Relaxed surfaces of SnSc2S5 (C2/m)

Miller indices refer to the conventional cell with roughly a = 12.7 Å, b = 3.7 Å, c = 9.2 Å, beta = 121.4°. A slab's termination, or an adsorbate's site, needn't be the most stable one. Unless it was free, the lattice is the bulk crystal's, which may come from another functional.

A (100) slab (15 S, 6 Sc and 3 Sn atoms), relaxed in r2SCAN:
24
Lattice="3.656 0 0 0 9.2595 0 0 0 29.8723" pbc="T T F"
S 0 0.823 7.567
S 1.828 4.005 8.552
Sc 1.828 8.872 8.794
S 0 7.156 9.447
Sn 0 2.514 9.47
Sc 1.828 5.683 10.57
S 1.828 1.189 10.704
S 0 4.241 11.576
S 1.828 6.884 12.866
Sc 0 5.4 13.875
S 0 0.752 13.973
S 1.828 3.91 14.936
Sn 1.828 8.539 14.936
S 0 7.067 15.899
Sc 0 2.419 15.997
S 1.828 0.935 17.007
S 0 3.578 18.296
S 1.828 6.63 19.169
Sc 1.828 2.136 19.302
S 0 0.663 20.425
Sn 0 5.305 20.402
Sc 1.828 8.206 21.078
S 1.828 3.814 21.32
S 0 6.997 22.305

A (101) slab (20 S, 8 Sc and 4 Sn atoms), relaxed in r2SCAN:
32
Lattice="3.656 0 0 0 19.2658 0 0 0 22.7768" pbc="T T F"
S 0 0.062 7.213
S 0 11.46 7.245
S 0 14.967 7.36
S 0 3.479 7.463
S 0 7.952 7.471
Sn 1.828 1.641 7.68
Sc 1.828 9.598 7.71
Sc 1.828 13.257 7.696
Sn 0 15.316 9.863
Sc 0 3.882 9.983
Sc 0 7.55 9.986
S 1.828 5.7 10.056
S 1.828 9.336 10.132
S 1.828 17.037 10.098
S 1.828 2.07 10.165
S 1.828 13.51 10.153
S 0 3.447 12.612
S 0 11.272 12.624
S 0 15.446 12.645
S 0 7.745 12.679
S 0 19.083 12.721
Sc 1.828 1.635 12.794
Sc 1.828 17.233 12.791
Sn 1.828 9.467 12.914
Sn 0 3.876 15.096
Sc 0 11.525 15.081
Sc 0 15.185 15.067
S 1.828 2.037 15.314
S 1.828 16.831 15.306
S 1.828 9.816 15.416
S 1.828 13.322 15.532
S 1.828 5.455 15.564

A (001) slab (10 S, 4 Sc and 2 Sn atoms), relaxed in r2SCAN with the first 7 atoms held:
16
Lattice="3.656 0 0 -1.828 6.3684 0 0 0 28.9471" pbc="T T F"
Sc 1.828 0.745 11.409
S 0 2.418 12.142
Sc 1.828 4.092 12.874
S 0 5.723 13.601
S 1.828 3.238 15.346
Sn 0 4.837 16.09
S 0 0.067 16.833
S 0 5.093 7.146
Sn 1.828 6.296 8.269
S 1.828 1.618 8.976
S 1.828 5.458 10.683
S 0 3.921 18.524
Sc 1.828 5.523 19.392
S 1.828 0.801 20.175
Sc 0 2.63 20.597
S 1.828 4.042 21.49

A (201) slab (15 S, 6 Sc and 3 Sn atoms), relaxed in r2SCAN with the first 8 atoms held:
24
Lattice="3.656 0 0 1.828 13.7076 0 0 0 25.0938" pbc="T T F"
S 3.656 5.884 11.118
Sc 1.828 4.131 11.464
S 3.656 2.341 11.829
Sc 1.828 0.551 12.194
S 1.828 12.507 12.539
S 1.828 8.327 13.35
Sn 3.656 6.592 13.663
S 1.828 4.857 13.976
S 1.828 10.866 7.548
S 1.828 7.398 7.967
Sc 3.656 9.264 8.177
Sc 3.656 5.629 8.688
S 1.828 3.984 8.864
S 3.656 13.44 9.687
Sn 1.828 11.71 9.963
S 3.656 9.984 10.551
S 1.828 0.624 14.779
Sc 1.828 12.552 15.186
S 3.656 10.776 15.638
Sc 1.828 8.896 15.748
S 3.656 7.285 16.219
Sn 1.828 1.437 17.177
S 3.656 3.072 17.369
S 1.828 13.365 17.645
